Relaxed point defects in Bi4ITa3O16 (P1)

Each is one defect in a periodic cell, named by the atoms that it adds and removes. Nearby atoms may have rearranged, and its site needn't be the most stable one. Unless it was free, the lattice is the bulk crystal's, which may come from another functional.

One interstitial Bi atom (Bi17I4O64Ta12, charge +3), loosely relaxed in r2SCAN+rVV10:
97
Lattice="-11.3306 0.1184 0.1006 5.5769 -0.113 9.8844 -0.1218 11.8237 -0.063" pbc="T T T"
O -6.596 9.74 0.023
O -0.968 9.679 -0.007
O -11.157 7.383 0.249
O -5.466 7.237 0.354
O -10.967 2.358 0.518
O -5.606 2.642 0.482
O -3.646 5.072 0.513
O -9.448 5.304 0.756
Bi -1.609 6.086 0.998
Ta -10.702 9.071 1.113
Ta -4.967 8.914 1.183
Bi -1.347 11.757 1.269
I -9.448 2.994 1.437
Bi -5.824 4.613 1.423
Bi -7.917 6.779 1.422
Bi -7.015 11.863 1.359
I -3.367 2.818 1.468
O -3.25 1.058 2.001
O -9.054 1.231 1.995
O 0.438 10.648 1.997
O -5.21 10.729 2.018
O -1.83 3.474 2.285
O -9.301 8.263 2.253
O -3.68 8.203 2.389
O -0.837 8.268 2.39
O -6.583 8.477 2.448
O -7.468 3.53 2.499
O -2.432 10.66 2.782
O 0.971 3.368 2.923
O -8.138 10.799 2.856
O -0.438 1.061 3.02
O -4.523 3.405 2.999
O -6.024 1.114 3.071
Bi 1.529 -0.024 3.64
Ta -2.131 8.882 3.622
Bi -4.245 11.72 3.674
Ta -7.836 9.064 3.801
Bi 1.159 5.815 3.879
Ta -6.556 2.727 4.04
Ta -0.831 2.721 3.964
Bi -4.288 6.026 4.053
O -8.138 7.201 4.413
O -2.412 7.145 4.528
O -2.431 2.09 4.638
O -0.682 4.611 4.606
O -8.081 1.952 4.716
O -6.246 4.603 4.724
O 1.844 9.531 4.707
O -3.8 9.614 4.765
O -0.957 9.656 4.937
O -6.61 9.801 4.995
O 0.243 7.163 5.242
O -5.469 7.317 5.229
O 0.228 1.945 5.416
O -5.444 1.923 5.514
O 2.09 5.02 5.584
O -3.602 5.252 5.876
Bi -7.257 6.012 6.042
Ta 0.596 8.867 6.055
Ta -4.996 8.988 6.146
Bi -1.57 5.913 6.185
Bi -1.263 0.019 6.281
I -3.803 2.91 6.307
Bi -6.95 0.101 6.405
I 1.892 2.825 6.366
O 0.396 10.678 6.927
O -3.362 1.206 6.954
O -5.247 10.776 6.988
O 2.278 1.126 7.064
O -2.066 3.495 7.112
O 3.632 3.421 7.237
O 1.926 8.232 7.263
O -3.696 8.299 7.278
O -0.891 8.283 7.367
O -6.568 8.402 7.395
O -4.776 3.468 7.848
O 0.87 3.458 7.757
O 3.143 10.663 7.792
O -2.494 10.762 7.764
O -0.493 1.066 8.028
O -6.158 1.139 8.13
Ta 3.434 8.849 8.489
Ta -2.199 8.995 8.543
Bi 1.318 11.643 8.592
Bi -4.16 0.046 8.674
Ta -1.082 2.785 8.691
Ta 4.745 2.802 8.696
Bi 1.1 6.027 8.677
Bi -4.549 5.938 8.781
O -0.886 4.728 9.202
O 3.06 7.07 9.304
O -2.69 7.258 9.347
O 4.878 4.642 9.389
O -2.616 2.132 9.514
O 3.327 2.06 9.719
O 1.785 9.498 9.722
O -3.885 9.656 9.727

One interstitial Bi atom (Bi17I4O64Ta12, charge +2, atomic moments summing to 0.9 μB), loosely relaxed in r2SCAN+rVV10:
97
Lattice="-11.3306 0.1184 0.1006 5.5769 -0.113 9.8844 -0.1218 11.8237 -0.063" pbc="T T T"
O -5.272 7.216 0.258
O -11.017 7.326 0.349
O -5.548 2.413 0.438
O -3.489 5.068 0.388
O -10.933 2.397 0.476
O -9.394 5.05 0.504
Bi -1.568 6.03 0.993
Ta -4.999 8.902 1.167
Ta -10.708 9.086 1.152
Bi -5.787 4.957 1.345
Bi -1.413 11.762 1.27
Bi -6.901 0.078 1.423
I -9.433 3.003 1.388
I -3.533 2.858 1.537
Bi -8.172 6.632 1.569
O -3.317 1.076 2.007
O -9.054 1.211 1.997
O 0.391 10.689 1.987
O -5.254 10.697 2.054
O -1.916 3.492 2.32
O -7.303 3.665 2.437
O -0.91 8.291 2.353
O -9.384 8.449 2.401
O -6.658 8.371 2.366
O -3.753 8.23 2.467
O 0.929 3.445 2.846
O -2.448 10.686 2.825
O -0.421 1.105 2.941
O -8.124 10.826 2.89
O -6.035 1.133 3.063
O -4.49 3.34 3.139
Bi 1.517 0.004 3.619
Ta -2.168 8.87 3.63
Bi -4.287 11.727 3.682
Ta -7.818 9.076 3.775
Ta -0.869 2.725 3.907
Bi 1.101 5.811 3.903
Ta -6.524 2.802 3.983
Bi -4.263 6.002 4.105
O -8.128 7.218 4.421
O -8.082 2.037 4.633
O -2.388 2.003 4.637
O -0.693 4.59 4.648
O -2.379 7.134 4.565
O -6.202 4.654 4.754
O 1.925 9.521 4.82
O -3.737 9.632 4.855
O -0.918 9.623 4.913
O -6.524 9.813 4.918
O -5.442 7.322 5.245
O 0.265 1.925 5.342
O 0.257 7.142 5.317
O -5.471 1.956 5.522
O 2.103 5.017 5.545
O -3.59 5.259 5.945
Bi -7.26 6.042 6.03
Ta 0.594 8.882 6.065
Ta -4.998 9.002 6.167
Bi -1.451 11.79 6.213
I 1.849 2.801 6.293
I -3.799 2.904 6.341
Bi -1.544 5.891 6.256
Bi -6.934 0.149 6.376
O 2.262 1.106 6.993
O -3.393 1.174 6.96
O 0.354 10.657 6.951
O -5.272 10.782 7.004
O 3.615 3.416 7.216
O -2.084 3.462 7.174
O -6.62 8.435 7.346
O 1.863 8.215 7.362
O -3.758 8.27 7.359
O -0.95 8.266 7.362
O 0.832 3.416 7.693
O -4.789 3.472 7.826
O -2.516 10.726 7.794
O 3.115 10.688 7.763
O -0.515 1.037 7.958
O -6.185 1.144 8.138
Ta 3.43 8.906 8.493
Bi 1.308 6.061 8.565
Ta -2.22 8.941 8.596
Bi 1.293 11.685 8.572
Bi -4.17 0.037 8.7
Ta 4.667 2.806 8.691
Bi -4.562 5.944 8.689
Ta -1.028 2.725 8.758
O -0.808 4.671 9.207
O 4.886 4.667 9.328
O 3.176 7.097 9.294
O -2.606 2.061 9.532
O -2.664 7.213 9.454
O 3.284 2.097 9.727
O 1.827 9.536 9.789
O 4.644 9.581 9.837
O -3.864 9.657 9.773
O -0.979 9.605 9.889

One interstitial I atom (Bi16I5O64Ta12, charge +5), loosely relaxed in r2SCAN+rVV10:
97
Lattice="-11.3306 0.1184 0.1006 5.5769 -0.113 9.8844 -0.1218 11.8237 -0.063" pbc="T T T"
O -0.967 9.505 0.092
O -6.603 9.606 0.101
O -5.103 2.244 0.157
O -10.835 2.202 0.323
O -5.319 7.12 0.338
O -3.428 4.787 0.357
O -9.075 4.867 0.381
O -10.981 7.209 0.502
Bi -1.604 5.91 1.031
Bi -7.223 6.02 1.001
I -9.304 2.791 1.135
Ta -10.647 9.032 1.13
I -3.493 2.872 1.244
Ta -4.952 8.813 1.234
Bi -7.021 11.672 1.227
Bi -1.344 11.821 1.312
O -8.981 1.038 1.827
O -3.231 1.057 1.89
O -5.212 10.62 2.035
O 0.396 10.584 2.06
O -1.782 3.48 2.186
O -7.233 3.638 2.318
O -3.598 8.171 2.376
O -6.497 8.248 2.49
O -9.384 8.326 2.465
O -0.734 8.097 2.633
O -5.942 1.153 2.801
O -2.394 10.628 2.805
O -8.076 10.724 2.816
O -0.374 1.137 2.991
O 1.049 3.52 3.085
Bi 0.799 6.603 3.439
Bi 1.419 11.749 3.502
O -4.512 3.593 3.592
Bi -4.195 11.7 3.56
Ta -2.159 8.862 3.717
Ta -7.781 8.971 3.681
Ta -6.116 2.704 3.844
Ta -0.856 2.93 3.8
I -8.505 4.439 3.751
Bi -4.381 5.93 4.033
O -8.177 2.682 4.389
O -0.884 4.707 4.543
O -8.309 7.27 4.526
O -6.738 4.786 4.613
O -2.526 7.124 4.595
O -2.283 2.199 4.793
O -3.825 9.561 4.78
O 1.852 9.601 4.752
O -0.986 9.618 5.012
O -6.617 9.682 4.988
O 1.993 4.874 5.272
O 0.211 7.213 5.325
O -5.754 1.784 5.446
O 0.291 2.011 5.388
O -5.527 7.166 5.409
O -3.618 5.086 5.862
Ta 0.679 8.938 6.109
Bi -1.569 5.936 6.16
Bi -7.43 6.338 6.239
Ta -5.034 8.935 6.153
Bi -1.48 11.799 6.239
I 1.742 2.729 6.34
I -3.649 2.943 6.33
Bi -7.136 11.835 6.329
O -3.363 1.174 7.011
O -5.319 10.738 6.958
O 0.36 10.672 6.981
O 2.21 1.096 7.093
O 1.989 8.122 7.247
O -2.113 3.497 7.261
O 3.626 3.611 7.33
O -3.742 8.297 7.35
O -0.844 8.276 7.423
O -6.61 8.364 7.427
O 0.693 3.533 7.639
O -4.786 3.477 7.827
O -2.488 10.696 7.828
O 3.135 10.628 7.891
O -0.56 1.09 7.966
O -6.296 1.13 8.101
Ta 4.771 2.868 8.549
Ta 3.391 8.814 8.593
Ta -2.181 8.868 8.572
Bi -4.348 11.789 8.555
Bi 1.211 5.863 8.699
Bi 1.281 11.604 8.655
Ta -0.857 2.792 8.795
Bi -4.489 5.916 8.792
O 3.124 6.963 9.318
O -0.706 4.652 9.387
O -2.578 7.086 9.35
O 5.042 4.549 9.535
O -2.508 2.129 9.648
O 3.198 2.196 9.738
O 1.761 9.411 9.72
O -3.833 9.594 9.805

One interstitial I atom (Bi16I5O64Ta12, charge +4, atomic moments summing to 0.8 μB), loosely relaxed in r2SCAN+rVV10:
97
Lattice="-11.3306 0.1184 0.1006 5.5769 -0.113 9.8844 -0.1218 11.8237 -0.063" pbc="T T T"
O -5.062 2.23 0.104
O -0.971 9.506 0.074
O -6.613 9.614 0.1
O -10.787 2.226 0.29
O -5.316 7.123 0.315
O -3.431 4.785 0.356
O -9.051 4.854 0.353
O -10.974 7.213 0.515
Bi -1.607 5.919 1.028
Bi -7.196 6.012 0.998
I -9.268 2.824 1.132
Ta -10.656 9.061 1.139
I -3.537 2.878 1.242
Ta -4.961 8.822 1.224
Bi -7.015 11.696 1.227
Bi -1.344 11.822 1.306
O -8.972 1.049 1.808
O -3.234 1.068 1.885
O -5.218 10.617 2.038
O 0.412 10.617 2.028
O -1.86 3.509 2.211
O -7.248 3.573 2.402
O -3.608 8.188 2.369
O -6.517 8.241 2.466
O -9.392 8.352 2.477
O -0.748 8.133 2.612
O -5.894 1.157 2.79
O -2.387 10.632 2.798
O -8.068 10.757 2.822
O -0.394 1.159 2.965
O 0.906 3.604 2.986
Bi 0.781 6.625 3.428
Bi 1.573 0.01 3.576
Bi -4.19 11.721 3.556
O -4.627 3.591 3.719
Ta -2.177 8.863 3.715
Ta -7.772 8.995 3.674
Ta -0.869 2.945 3.777
I -8.546 4.502 3.766
Ta -6.216 2.603 3.949
Bi -4.406 5.871 4.062
O -8.056 2.032 4.646
O -0.933 4.694 4.574
O -2.523 7.112 4.569
O -8.292 7.329 4.552
O -6.812 4.718 4.717
O -2.282 2.161 4.816
O -3.811 9.559 4.796
O 1.877 9.626 4.773
O -0.991 9.624 5.01
O -6.581 9.705 4.957
O 0.35 2.005 5.31
O 1.914 5.04 5.287
O 0.188 7.247 5.311
O -5.547 7.161 5.415
O -5.507 1.647 5.457
O -3.631 5.121 5.9
Ta 0.683 8.955 6.093
I 1.82 2.724 6.236
Bi -1.587 5.949 6.166
Ta -5.04 8.933 6.154
Bi -1.489 11.777 6.224
Bi -7.011 0.056 6.347
I -3.641 2.908 6.311
Bi -7.466 6.366 6.264
O -5.313 10.73 6.965
O 0.358 10.682 6.974
O 2.225 1.12 7.065
O -3.318 1.186 7.063
O -2.099 3.494 7.258
O 3.637 3.598 7.321
O 1.969 8.116 7.253
O -3.751 8.279 7.356
O -0.85 8.293 7.425
O -6.628 8.385 7.415
O 0.726 3.497 7.574
O -4.803 3.47 7.807
O -2.498 10.69 7.821
O -0.555 1.069 7.949
O 3.122 10.635 7.867
O -6.311 1.132 8.104
Ta 4.78 2.869 8.558
Ta 3.369 8.839 8.583
Ta -2.187 8.869 8.573
Bi 1.284 11.654 8.63
Bi -4.365 11.782 8.559
Ta -0.824 2.805 8.716
Bi 1.222 5.847 8.68
Bi -4.493 5.926 8.792
O 3.122 6.965 9.307
O -0.671 4.637 9.386
O -2.571 7.081 9.364
O 5.041 4.561 9.536
O -2.449 2.165 9.674
O 1.755 9.424 9.72
O 3.203 2.226 9.768
O -3.837 9.595 9.799

O in place of one Ta atom (Bi16I4O65Ta11, charge +1), loosely relaxed in r2SCAN+rVV10:
96
Lattice="-11.3306 0.1184 0.1006 5.5769 -0.113 9.8844 -0.1218 11.8237 -0.063" pbc="T T T"
O -0.928 9.622 0.008
O -6.622 9.707 0.072
O -10.676 2.48 0.322
O -5.368 7.242 0.338
O -5.434 2.133 0.354
O -10.988 7.293 0.385
O -9.255 4.893 0.477
O -3.475 5.065 0.595
Bi -7.214 5.919 1.089
Bi -1.514 5.972 1.089
Ta -5.006 8.959 1.207
I -9.261 3.111 1.322
Ta -10.646 9.027 1.25
Bi -1.483 11.746 1.301
Bi -7.092 11.817 1.338
I -3.686 2.975 1.406
O 0.4 10.725 1.911
O -9.013 1.363 1.98
O -3.369 1.216 2.112
O -5.274 10.776 2.087
O -7.824 3.815 2.171
O -2.018 3.593 2.34
O -3.726 8.321 2.426
O -0.899 8.301 2.411
O -9.433 8.301 2.539
O -6.577 8.335 2.464
O 0.896 3.546 2.603
O -4.749 3.556 2.73
O -8.236 10.722 2.803
O -0.521 1.193 2.933
O -2.443 10.72 2.906
O -6.252 0.874 3.29
Bi 1.515 -0.004 3.615
Ta -0.83 2.906 3.747
Ta -2.204 8.837 3.671
Ta -7.846 8.97 3.705
Bi -4.264 11.831 3.724
O -6.997 1.993 3.818
Bi 1.368 5.937 3.82
Bi -4.672 5.652 3.867
O -0.591 4.738 4.432
O -6.517 4.905 4.498
O -2.488 7.095 4.498
O -8.044 1.442 4.62
O -8.181 7.275 4.629
O -2.299 2.348 4.881
O -3.77 9.603 4.878
O 1.899 9.629 4.853
O -0.97 9.585 4.992
O -6.587 9.683 4.979
O 0.394 2.18 5.214
O 0.281 7.171 5.218
O -4.9 2.26 5.314
O -5.308 7.143 5.411
O -3.5 4.686 5.513
O 2.019 4.999 5.629
Bi -1.497 5.985 5.982
Bi -7.258 5.946 6.128
Ta -5.03 8.886 6.132
Ta 0.652 8.891 6.086
I 1.942 2.844 6.218
Bi -1.457 11.707 6.239
I -3.57 2.923 6.305
Bi -7.076 11.831 6.342
O 2.247 1.096 6.942
O 0.339 10.639 7.004
O -5.226 10.704 7.023
O -3.208 1.218 7.076
O -2.02 3.541 7.207
O 3.703 3.486 7.231
O -3.776 8.244 7.438
O -0.93 8.21 7.386
O 1.872 8.205 7.378
O -6.614 8.395 7.425
O 0.9 3.415 7.658
O -4.649 3.591 7.678
O -2.479 10.644 7.796
O 3.148 10.679 7.823
O -0.544 1.086 7.926
O -5.993 1.2 7.962
Ta 4.8 2.807 8.64
Ta -2.225 8.823 8.62
Ta 3.437 8.842 8.572
Bi 1.319 11.738 8.567
Bi -4.295 11.788 8.583
Bi -4.526 6.003 8.719
Ta -0.882 2.773 8.814
Bi 1.27 5.947 8.787
O -0.651 4.639 9.421
O 4.959 4.659 9.378
O -2.575 7.014 9.418
O 3.139 7.086 9.429
O 3.503 1.989 9.627
O -2.54 2.379 9.72
O -3.814 9.549 9.843
O 1.792 9.562 9.792

O in place of one Ta atom (Bi16I4O65Ta11, charge +3), loosely relaxed in r2SCAN+rVV10:
96
Lattice="-11.3306 0.1184 0.1006 5.5769 -0.113 9.8844 -0.1218 11.8237 -0.063" pbc="T T T"
O -0.942 9.58 -0.001
O -4.866 2.387 0.063
O -6.615 9.652 0.083
O -10.555 2.46 0.238
O -3.363 4.747 0.393
O -9.175 4.854 0.442
O -5.289 7.174 0.4
O -10.988 7.265 0.432
Bi -7.186 5.896 1.145
Bi -1.451 6.015 1.093
I -3.544 3.034 1.233
Ta -4.997 8.938 1.226
Ta -10.653 9.031 1.287
Bi -7.15 11.739 1.34
Bi -1.487 11.713 1.268
I -9.251 3.122 1.363
O 0.377 10.733 1.898
O -3.378 1.298 1.955
O -9.033 1.369 2.016
O -5.276 10.783 2.06
O -2.062 3.628 2.311
O -7.929 3.886 2.34
O -4.738 3.642 2.441
O -0.925 8.3 2.421
O 0.793 3.566 2.537
O -6.588 8.339 2.482
O -3.756 8.309 2.499
O -9.457 8.31 2.575
O -8.271 10.707 2.815
O -0.579 1.202 2.902
O -2.459 10.731 2.871
O -6.265 0.889 3.229
Bi 1.482 0.007 3.628
Bi -4.152 0.074 3.714
Ta -0.843 2.906 3.732
Ta -2.225 8.863 3.693
Ta -7.843 8.965 3.731
O -7.028 1.961 3.812
Bi -4.578 5.674 3.83
Bi 1.361 5.931 3.798
O -0.62 4.734 4.417
O -6.452 4.953 4.361
O -2.483 7.125 4.54
O -8.049 1.365 4.618
O -8.193 7.266 4.627
O -2.307 2.345 4.915
O 1.902 9.621 4.901
O -3.769 9.68 4.91
O -0.97 9.595 5.015
O -6.603 9.709 5.009
O 0.436 2.176 5.126
O 0.294 7.15 5.241
O -4.945 2.235 5.295
O -5.28 7.182 5.346
O 2.079 4.932 5.544
O -3.527 4.658 5.556
Bi -7.19 5.933 6.034
Bi -1.48 5.999 5.995
Ta -5.031 8.901 6.132
Ta 0.643 8.884 6.098
I 1.939 2.846 6.171
I -3.617 2.894 6.294
Bi -1.481 11.684 6.309
Bi -7.099 11.825 6.388
O 2.2 1.111 6.987
O -3.275 1.227 7.123
O 0.3 10.608 7.058
O -5.266 10.699 7.083
O -2.07 3.528 7.282
O 3.691 3.497 7.31
O 1.82 8.13 7.426
O -0.958 8.161 7.393
O -6.628 8.345 7.415
O 0.799 3.507 7.47
O -3.799 8.232 7.458
O -4.742 3.567 7.66
O -2.507 10.637 7.849
O 3.102 10.603 7.793
O -0.554 1.083 8.041
O -6.193 1.161 8.184
Ta 4.836 2.875 8.644
Ta -2.234 8.797 8.634
Ta 3.428 8.805 8.561
Bi 1.299 11.714 8.59
Ta -0.876 2.864 8.728
Bi -4.475 6.023 8.741
Bi 1.247 5.991 8.705
Bi -4.328 11.732 8.658
O -0.644 4.672 9.419
O 5.042 4.651 9.449
O 3.114 6.995 9.429
O -2.575 7.021 9.476
O 1.816 9.503 9.828
O 3.378 2.28 9.872
O -2.299 2.381 9.901
O -3.828 9.55 9.867

O in place of one Ta atom (Bi16I4O65Ta11, charge -1), loosely relaxed in r2SCAN+rVV10:
96
Lattice="-11.3306 0.1184 0.1006 5.5769 -0.113 9.8844 -0.1218 11.8237 -0.063" pbc="T T T"
O -0.924 9.633 0.001
O -6.651 9.712 0.082
O -5.406 7.294 0.318
O -10.684 2.515 0.365
O -11.002 7.278 0.384
O -5.406 2.162 0.497
O -9.274 4.917 0.483
O -3.551 5.168 0.635
Bi -1.587 5.914 1.129
Bi -7.235 5.966 1.108
Ta -10.641 8.998 1.247
Ta -5 8.994 1.204
Bi -1.406 11.767 1.247
I -9.249 3.139 1.349
Bi -7.064 11.87 1.317
I -3.856 2.913 1.378
O 0.476 10.738 1.84
O -3.382 1.175 1.977
O -8.963 1.379 1.965
O -5.252 10.806 2.043
O -7.791 3.876 2.153
O -1.882 3.634 2.272
O -3.678 8.384 2.385
O -0.839 8.359 2.417
O -9.37 8.311 2.478
O -6.532 8.375 2.489
O 0.986 3.546 2.669
O -0.363 1.197 2.825
O -8.197 10.737 2.784
O -4.67 3.448 2.897
O -2.379 10.774 2.864
O -6.234 0.907 3.261
Bi 1.537 0.001 3.59
Bi -4.062 0.041 3.748
O -7.028 2.02 3.743
Ta -0.923 2.846 3.693
Ta -2.165 8.879 3.671
Ta -7.83 8.991 3.719
Bi -4.636 5.739 3.831
Bi 1.305 5.915 3.865
O -2.417 7.154 4.42
O -0.608 4.659 4.515
O -6.425 4.864 4.534
O -8.03 1.462 4.597
O -2.333 2.01 4.561
O -8.162 7.263 4.582
O 1.894 9.61 4.815
O -3.752 9.652 4.842
O -0.957 9.65 5.001
O -6.595 9.75 4.993
O 0.275 7.197 5.222
O 0.336 2.104 5.3
O -5.377 7.26 5.276
O -3.594 5.013 5.505
O -5.212 1.704 5.591
O 2.051 5.016 5.631
Bi -1.662 5.865 5.987
Bi -7.238 5.937 6.088
Ta -5.004 8.915 6.108
Ta 0.643 8.882 6.076
I 1.892 2.795 6.219
I -3.883 2.737 6.3
Bi -1.4 11.777 6.307
Bi -6.872 0.083 6.396
O 2.242 1.072 6.916
O -5.196 10.711 7.036
O 0.384 10.666 7.012
O -3.198 1.228 7.239
O 3.741 3.404 7.199
O -1.858 3.632 7.266
O -3.731 8.211 7.35
O 1.913 8.216 7.34
O -0.879 8.264 7.414
O -6.556 8.386 7.428
O 0.957 3.385 7.722
O -4.814 3.524 7.709
O -2.473 10.632 7.8
O 3.175 10.668 7.818
O -0.534 1.092 8.075
O -6.047 1.106 8.173
Ta 3.463 8.846 8.541
Ta -2.211 8.823 8.607
Bi 1.384 11.722 8.601
Ta 4.72 2.778 8.699
Ta -0.962 2.891 8.703
Bi -4.567 5.996 8.73
Bi -4.3 11.707 8.671
Bi 1.26 5.999 8.793
O 4.884 4.64 9.411
O -2.594 6.992 9.372
O 3.145 7.098 9.41
O -0.599 4.642 9.542
O 3.336 1.977 9.589
O -2.529 2.438 9.749
O -3.846 9.509 9.772
O 1.782 9.565 9.753

O in place of one Ta atom (Bi16I4O65Ta11, charge -3), loosely relaxed in r2SCAN+rVV10:
96
Lattice="-11.3306 0.1184 0.1006 5.5769 -0.113 9.8844 -0.1218 11.8237 -0.063" pbc="T T T"
O -5.413 7.249 0.277
O -10.993 7.286 0.256
O -10.699 2.471 0.434
O -5.466 2.101 0.64
O -9.243 5.046 0.567
O -3.534 5.173 0.718
Bi -1.527 5.977 1.029
Bi -7.289 6.199 1.113
Ta -4.979 8.946 1.152
Ta -10.619 8.969 1.177
Bi -1.43 11.763 1.213
I -3.856 2.906 1.39
I -9.248 3.004 1.419
Bi -6.869 0.19 1.485
O 0.432 10.664 1.832
O -5.158 10.738 1.915
O -9.011 1.19 2.029
O -3.359 1.181 2.028
O -1.916 3.565 2.295
O -3.675 8.224 2.313
O -0.841 8.275 2.298
O -9.314 8.27 2.36
O -6.511 8.396 2.437
O -2.418 10.644 2.714
O 0.896 3.403 2.847
O -8.199 10.725 2.807
O -0.449 1.074 2.888
O -4.618 3.522 2.901
O -7.865 4.794 3.079
O -6.2 0.908 3.295
Bi 1.357 11.74 3.538
Ta -2.144 8.905 3.564
Bi -4.292 0.113 3.712
Ta -0.936 2.81 3.704
Ta -7.83 9.017 3.678
Bi 1.38 5.734 3.765
Bi -4.387 5.928 3.787
O -7.169 3.983 4.012
O -2.403 7.068 4.301
O -0.607 4.552 4.596
O -8.156 7.28 4.551
O -2.367 2.02 4.651
O -6.25 4.845 4.749
O 1.887 9.556 4.745
O -8.488 1.868 4.848
O -3.737 9.507 4.767
O -0.912 9.618 4.846
O -6.576 9.768 4.922
O 0.283 7.135 5.155
O -5.419 7.222 5.22
O 0.248 1.87 5.348
O -3.559 5.074 5.509
O -5.212 1.757 5.559
O 2.122 4.999 5.575
Bi -1.596 5.881 5.977
Ta 0.638 8.792 6.011
I 1.918 2.579 6.097
Ta -5.005 8.914 6.057
Bi -7.358 6.124 6.175
Bi -1.25 0.041 6.297
I -3.838 2.752 6.283
Bi -6.894 0.126 6.357
O 0.374 10.62 6.931
O -5.216 10.72 6.954
O 2.254 1.014 7.064
O 3.78 3.23 7.098
O -3.19 1.203 7.156
O 1.937 8.15 7.231
O -1.869 3.63 7.323
O -3.768 8.219 7.292
O -0.927 8.259 7.262
O -6.603 8.358 7.308
O -2.498 10.644 7.708
O 3.164 10.623 7.74
O -4.758 3.445 7.772
O -0.537 1.039 8.072
O -6.052 1.054 8.145
O 0.89 3.4 8.161
Ta 3.448 8.806 8.496
Ta -2.195 8.871 8.522
Ta 4.73 2.754 8.646
Bi 1.3 11.597 8.586
Bi -4.265 11.697 8.627
Ta -0.883 2.883 8.732
Bi -4.466 5.888 8.721
Bi 1.149 5.722 8.832
O -2.562 7.053 9.244
O 4.891 4.618 9.324
O 3.177 7.021 9.299
O 3.423 1.979 9.662
O -0.713 4.643 9.727
O -3.823 9.528 9.713
O 1.833 9.46 9.677
O -2.473 2.253 9.779
O -0.988 9.538 9.82
O 4.69 9.496 9.773

O in place of one Ta atom (Bi16I4O65Ta11, charge -5), loosely relaxed in r2SCAN+rVV10:
96
Lattice="-11.3306 0.1184 0.1006 5.5769 -0.113 9.8844 -0.1218 11.8237 -0.063" pbc="T T T"
O 0.14 1.818 0.284
O -11.036 7.311 0.257
O -5.415 7.266 0.437
O -5.326 2.148 0.63
O -3.554 5.189 0.743
O -9.225 5.234 0.793
Bi -1.533 5.948 1.019
Bi -1.252 0.019 1.219
Ta -10.677 9.009 1.172
Ta -4.982 9.067 1.212
I -9.47 2.996 1.325
Bi -7.247 6.175 1.284
I -3.705 2.933 1.406
Bi -6.851 0.684 1.815
O 0.435 10.704 1.86
O -3.273 1.202 2.032
O -4.981 10.803 2.008
O -9.168 1.279 2.059
O -7.805 3.648 2.227
O -1.809 3.571 2.253
O -0.818 8.255 2.349
O -3.674 8.271 2.37
O -9.355 8.357 2.354
O -6.563 8.521 2.451
O -2.293 10.644 2.748
O -7.029 2.623 2.831
O 0.91 3.449 2.834
O -0.516 1.083 2.948
O -4.46 3.497 2.936
O -8.263 10.857 2.947
Ta -2.161 8.876 3.587
Bi 1.248 11.765 3.599
Bi -4.448 5.822 3.75
Ta -7.893 9.095 3.68
Bi -4.069 11.8 3.735
O -6.038 0.507 3.795
Ta -0.898 2.834 3.783
Bi 1.216 5.882 3.782
O -6.375 5.047 4.181
O -2.349 7.12 4.413
O -8.243 7.282 4.468
O -0.656 4.646 4.606
O -2.378 2.163 4.69
O -3.755 9.592 4.749
O 1.787 9.543 4.775
O -8.415 2.004 4.887
O -0.946 9.606 4.929
O -6.678 9.715 5.002
O -5.369 7.33 5.114
O 0.273 1.975 5.273
O 2.233 4.832 5.273
O 0.301 7.089 5.303
O -5.224 2.037 5.576
O -3.679 5.129 5.613
Bi -7.2 5.945 5.829
Bi -6.815 0.285 5.952
Bi -1.668 5.934 6.063
Ta 0.582 8.849 6.091
Ta -5.019 8.919 6.087
I 1.985 2.659 6.157
Bi -1.218 0.065 6.404
I -3.821 2.853 6.4
O -5.157 10.822 6.757
O 2.166 0.967 6.939
O 0.358 10.624 7.021
O 3.765 3.242 7.056
O -3.207 1.222 7.167
O -3.741 8.229 7.3
O -0.955 8.241 7.339
O 1.919 8.197 7.281
O -1.861 3.697 7.446
O -6.528 8.39 7.366
O 3.168 10.626 7.774
O -2.49 10.686 7.762
O -6.089 1.083 7.902
O -4.729 3.43 7.959
O -0.475 1.129 8.086
O 0.896 3.532 8.241
Ta 3.439 8.849 8.463
Bi -4.383 11.734 8.541
Ta -2.203 8.917 8.62
Bi 1.421 11.701 8.624
Ta 4.668 2.592 8.693
Ta -0.836 2.944 8.832
Bi -4.398 5.892 8.858
Bi 1.129 5.859 8.893
O 3.168 7.006 9.298
O 3.149 1.804 9.388
O 4.921 4.471 9.433
O -2.518 7.115 9.413
O 1.844 9.436 9.72
O -3.863 9.536 9.703
O -0.743 4.708 9.805
O 4.667 9.524 9.812
O -2.398 2.176 9.86
O -0.959 9.585 9.853
